Relaxed crystal structures

TiTaC2 (P63/mmc), relaxed in r2SCAN:
{"group": "P6_3/mmc", "cell": {"a": 3.117, "c": 20.504}, "sites": [["C", "2c", "1/3", "2/3", 0.25], ["Ta", "4e", 0, 0, 0.1805], ["Ti", "4f", "1/3", "2/3", 0.0588], ["C", "2a", 0, 0, 0], ["C", "4f", "1/3", "2/3", 0.6216]]}

Ti2TaWC4 (P63/mmc), relaxed in r2SCAN:
{"group": "P6_3/mmc", "cell": {"a": 3.059, "c": 20.488}, "sites": [["Ta", "2a", 0, 0, 0], ["C", "4f", "1/3", "2/3", 0.0644], ["Ti", "4f", "1/3", "2/3", 0.6254], ["C", "4e", 0, 0, 0.1874], ["W", "2c", "1/3", "2/3", 0.25]]}

TiC (P63/mmc), relaxed in r2SCAN:
{"group": "P6_3/mmc", "cell": {"a": 3.071, "c": 19.875}, "sites": [["Ti", "2a", 0, 0, 0], ["C", "4f", "1/3", "2/3", 0.0625], ["Ti", "4f", "1/3", "2/3", 0.6248], ["C", "4e", 0, 0, 0.1866], ["Ti", "2c", "1/3", "2/3", 0.25]]}

Ti2Nb2AlC3 (P63/mmc), relaxed in r2SCAN:
{"group": "P6_3/mmc", "cell": {"a": 3.116, "c": 23.93}, "sites": [["Al", "2c", "1/3", "2/3", 0.25], ["Ti", "4e", 0, 0, 0.1569], ["Nb", "4f", "1/3", "2/3", 0.055], ["C", "2a", 0, 0, 0], ["C", "4f", "1/3", "2/3", 0.6111]]}
